Crystal record: BaSrTlTaO6 (F-43m)

This crystal was derived from Ra2TlTaO6 (Fm-3m; itself a constructed crystal) by replacing Ra by Sr, then replacing 50% of the Sr by Ba in an ordered pattern.

Method
Structure relaxed by r2SCAN in a DFT program. Relaxed separately: the hybrid HSE06 and PBEsol.

Computing times, on virtual CPUs of a shared AMD EPYC server
Method | k-points | One run
r2SCAN | 6×6×6 | 32 s on 1 CPU
PBEsol | 6×6×6 | 21 s on 1 CPU
r2SCAN+D3(BJ)-ATM | 6×6×6 | 19 s on 1 CPU
HSEsol | 3×3×3 | 36 s on 1 CPU
HSE06 | 3×3×3 | 40 s on 1 CPU
One run is the wall time to compute the 10-atom cell from scratch, at fixed geometry with those k-points, plus any analysis of its bands, orbitals and charges, which differs between methods. Semilocal runs correct the energies, forces and stresses of HSEsol and HSE06 for a coarse k-mesh, and a single run's time leaves them out.

A machine-learned potential finds that this structure, once disturbed, distorts and gains at least 36 meV per atom. Spin-orbit coupling is left out of the properties listed below, though the crystal holds Tl. The HSE06 k-mesh is coarse, which can put its gap about 0.05 eV off.

Properties
Property | r2SCAN | HSE06 | PBEsol
Band gap (eV) | 3.16 | 4.27 | 2.74
Formation energy (eV/atom) | −2.634 | −2.440 | −2.457
Volume per atom (Å³) | 14.67 | 14.57 | 14.53
Harmonic-mean electron mass (m_e) | 0.358 | 0.362 | 0.358
Long-wavelength refractive index | 2.16 | n/a | 2.26

In r2SCAN the gap is indirect; the valence edge is mainly O p; the conduction edge is mainly Tl s and Ta d.

Stability
At 0 K, r2SCAN finds it unstable, with imaginary vibration at the zone centre (down to 157i cm⁻¹).

Structure
The crystal is cubic (F-43m). Its primitive cell in fractional coordinates:
a, b, c = 5.92, 5.92, 5.92 Å; α, β, γ = 60°, 60°, 60°
O 0.7359 0.2641 0.2641
O 0.2641 0.7359 0.7359
O 0.2641 0.7359 0.2641
O 0.7359 0.2641 0.7359
O 0.2641 0.2641 0.7359
O 0.7359 0.7359 0.2641
Ta 0.5 0.5 0.5
Tl 0 0 0
Ba 0.25 0.25 0.25
Sr 0.75 0.75 0.75

Ta has 6 O at 1.98 Å; Tl has 6 O at 2.21 Å.